Relaxed structures: Fm-3m BaF2(111) on P-421m BaSe3(100)

2 cells of BaF2(111) on 1 of BaSe3(100), with [10-1] along [001]; the film is strained by −2.8% and −3.1% in the plane and +2.7% along its normal. The learned potential PET-MAD placed the film on the substrate, for up to three pairs of terminations. DFT then relaxed up to 6 Å on each side of the interface, with the rest of the substrate held and the rest of the film rigid, and the same atoms of each slab alone.

The interface (19 Ba, 24 F and 21 Se atoms), relaxed in r2SCAN+rVV10:
64
Lattice="4.2286 0 0 0 7.3075 0 0 0 60.48" pbc="T T F"
Se 2.107 2.006 6.982
Se 0.778 3.45 8.281
Ba 0.023 0.088 8.684
Se 2.08 4.957 9.677
Se 2.173 1.46 10.763
Ba 0.017 3.712 12.078
Se 3.495 0.042 12.16
Se 2.172 5.91 13.504
Se 2.056 2.256 14.363
Ba 0 0 15.76
Se 0.724 3.654 15.76
Se 2.056 5.051 17.158
Se 2.172 1.397 18.017
Se 3.504 0 19.414
Ba 0 3.654 19.414
Se 2.172 5.91 20.811
Se 2.056 2.256 21.67
Ba 0 0 23.068
Se 0.724 3.654 23.068
Se 2.056 5.051 24.465
Se 2.172 1.397 25.324
Ba 0.013 3.63 26.741
Se 3.515 7.3 26.688
Se 2.186 5.899 28.079
Se 2.067 2.294 29.076
Ba 0.005 7.275 30.269
Se 0.713 3.717 30.446
Se 2.151 5.132 31.691
F 3.951 7.3 32.771
F 1.896 2.382 33.506
Ba 4.016 3.591 34.206
Ba 1.849 0.037 34.339
F 1.899 4.898 35.236
F 3.976 1.237 35.337
F 4.001 3.684 36.926
F 1.873 0.014 37.002
Ba 1.884 4.882 37.936
Ba 3.99 1.245 37.971
F 1.88 2.454 38.918
F 3.994 6.107 38.918
F 3.995 1.24 40.656
F 1.881 4.894 40.656
Ba 1.88 2.456 41.613
Ba 3.994 6.11 41.613
F 1.88 0.018 42.569
F 3.994 3.671 42.569
F 1.881 2.458 44.306
F 3.995 6.112 44.306
Ba 1.88 0.02 45.263
Ba 3.994 3.674 45.263
F 3.994 1.236 46.219
F 1.88 4.889 46.219
F 1.881 0.022 47.957
F 3.995 3.676 47.957
Ba 3.992 1.237 48.924
Ba 1.878 4.891 48.924
F 1.88 2.454 49.895
F 3.994 6.107 49.895
F 3.994 1.236 51.596
F 1.88 4.889 51.596
Ba 1.878 2.451 52.572
Ba 3.992 6.105 52.572
F 1.88 0.015 53.485
F 3.994 3.668 53.485

The strained slab of Fm-3m BaF2(111) alone (12 Ba and 24 F atoms), relaxed in r2SCAN+rVV10:
36
Lattice="4.2286 0 0 0 7.3075 0 0 0 33.6" pbc="T T F"
F 1.884 2.46 6.755
F 3.998 6.113 6.755
Ba 1.882 0.02 7.669
Ba 3.995 3.673 7.665
F 3.999 1.235 8.641
F 1.882 4.89 8.642
F 1.885 0.029 10.342
F 3.997 3.679 10.343
Ba 3.997 1.241 11.314
Ba 1.881 4.896 11.312
F 1.883 2.458 12.278
F 3.997 6.112 12.278
F 3.999 1.245 14.016
F 1.885 4.898 14.016
Ba 1.883 2.461 14.973
Ba 3.998 6.114 14.973
F 1.883 0.022 15.929
F 3.997 3.676 15.929
F 1.885 2.463 17.666
F 3.999 6.116 17.666
Ba 1.883 0.025 18.623
Ba 3.998 3.679 18.623
F 3.997 1.24 19.579
F 1.883 4.894 19.579
F 1.885 0.027 21.317
F 3.999 3.68 21.317
Ba 3.995 1.242 22.284
Ba 1.881 4.895 22.284
F 1.884 2.458 23.255
F 3.998 6.112 23.255
F 3.998 1.24 24.956
F 1.883 4.894 24.956
Ba 1.881 2.456 25.932
Ba 3.996 6.109 25.932
F 1.883 0.019 26.845
F 3.998 3.673 26.845
